Relaxed structures: SrAl2Se2Te2

One point defect at a time was put into SrAl2Se2Te2: Sr vacancy; Se-on-Te antisite. The perfect cell has 28 atoms. Its lattice was held, and the atoms relaxed.

SrAl2Se2Te2 (Cccm), relaxed in r2SCAN:
{"group": "Cccm", "cell": {"a": 6.517, "b": 11.629, "c": 11.392}, "sites": [["Al", "8l", 0.0169, 0.2556, 0], ["Se", "8k", 0.25, 0.25, 0.1632], ["Sr", "4a", 0, 0, 0.25], ["Te", "8l", 0.2434, 0.0801, 0.5]]}

SrAl2Se2Te2 (Cccm), relaxed in PBEsol:
{"group": "Cccm", "cell": {"a": 6.469, "b": 11.308, "c": 11.232}, "sites": [["Al", "8l", 0.0169, 0.2555, 0.5], ["Se", "8k", 0.25, 0.25, 0.3327], ["Sr", "4a", 0, 0, 0.25], ["Te", "8l", 0.2444, 0.0745, 0]]}

A neutral Sr vacancy in SrAl2Se2Te2 (Cccm), 28-atom cell, spin-polarized, relaxed in r2SCAN:
{"group": "C222", "cell": {"a": 6.517, "b": 11.629, "c": 22.784}, "sites": [["Al", "8l", 0.0161, 0.2548, 0.8751], ["Al", "8l", 0.0173, 0.256, 0.3741], ["Se", "4k", 0.25, 0.25, 0.2926], ["Se", "4k", 0.25, 0.25, 0.4559], ["Se", "4k", 0.25, 0.25, 0.7931], ["Se", "4k", 0.25, 0.25, 0.9555], ["Sr", "2d", 0, 0, 0.5], ["Sr", "4i", 0, 0, 0.2469], ["Te", "8l", 0.2424, 0.0802, 0.6259], ["Te", "8l", 0.2433, 0.0803, 0.12]]}

A neutral Sr vacancy in SrAl2Se2Te2 (Cccm), 28-atom cell, spin-polarized, relaxed in PBEsol (doubtful):
{"group": "C222", "cell": {"a": 6.469, "b": 11.308, "c": 22.465}, "sites": [["Al", "8l", 0.0174, 0.2563, 0.3726], ["Al", "8l", 0.0175, 0.2547, 0.8793], ["Se", "4k", 0.25, 0.25, 0.2889], ["Se", "4k", 0.25, 0.25, 0.4566], ["Se", "4k", 0.25, 0.25, 0.7946], ["Se", "4k", 0.25, 0.25, 0.9612], ["Sr", "2d", 0, 0, 0.5], ["Sr", "4i", 0, 0, 0.2439], ["Te", "8l", 0.2422, 0.0746, 0.6274], ["Te", "8l", 0.2439, 0.0749, 0.1157]]}

A neutral Se-on-Te antisite in SrAl2Se2Te2 (Cccm), 28-atom cell, relaxed in r2SCAN:
28
Lattice="6.5166 0 0 3.2583 5.8144 0 0 0 22.7845" pbc="T T T"
Te 4.89 0.867 0
Al 3.126 2.801 0
Al 6.508 2.98 0
Se 4.736 4.646 0
Se 8.084 2.889 1.83
Sr 3.385 5.742 2.762
Se 4.89 2.92 3.797
Te 8.204 4.915 5.633
Te 1.591 0.959 5.665
Al 3.374 2.869 5.661
Al 6.418 3.005 5.651
Se 4.901 2.939 7.515
Sr 6.517 0.018 8.521
Se 8.155 2.932 9.531
Te 4.943 0.957 11.392
Al 3.157 2.866 11.392
Al 6.635 3.001 11.392
Te 4.849 4.909 11.392
Se 8.155 2.932 13.254
Sr 6.517 0.018 14.263
Se 4.901 2.939 15.269
Te 1.591 0.959 17.12
Al 3.374 2.869 17.124
Al 6.418 3.005 17.134
Te 8.204 4.915 17.151
Se 4.89 2.92 18.988
Sr 3.385 5.742 20.022
Se 8.084 2.889 20.955

A neutral Se-on-Te antisite in SrAl2Se2Te2 (Cccm), 28-atom cell, relaxed in PBEsol:
28
Lattice="6.4689 0 0 3.2345 5.6539 0 0 0 22.4649" pbc="T T T"
Te 4.844 0.822 0
Al 3.093 2.759 0
Al 6.453 2.943 0
Se 4.691 4.618 0
Se 8.016 2.845 1.848
Sr 3.336 5.611 2.725
Se 4.861 2.823 3.697
Te 1.591 0.856 5.584
Al 3.357 2.777 5.581
Al 6.377 2.909 5.571
Te 8.146 4.829 5.556
Se 4.871 2.845 7.455
Sr 0.005 0.006 8.402
Se 1.628 2.835 9.351
Te 4.904 0.851 11.232
Al 3.136 2.771 11.232
Al 6.589 2.901 11.232
Te 4.821 4.82 11.232
Se 1.628 2.835 13.114
Sr 0.005 0.006 14.063
Se 4.871 2.845 15.01
Te 1.591 0.856 16.881
Al 3.357 2.777 16.884
Al 6.377 2.909 16.894
Te 8.146 4.829 16.909
Se 4.861 2.823 18.768
Sr 3.336 5.611 19.74
Se 8.016 2.845 20.617
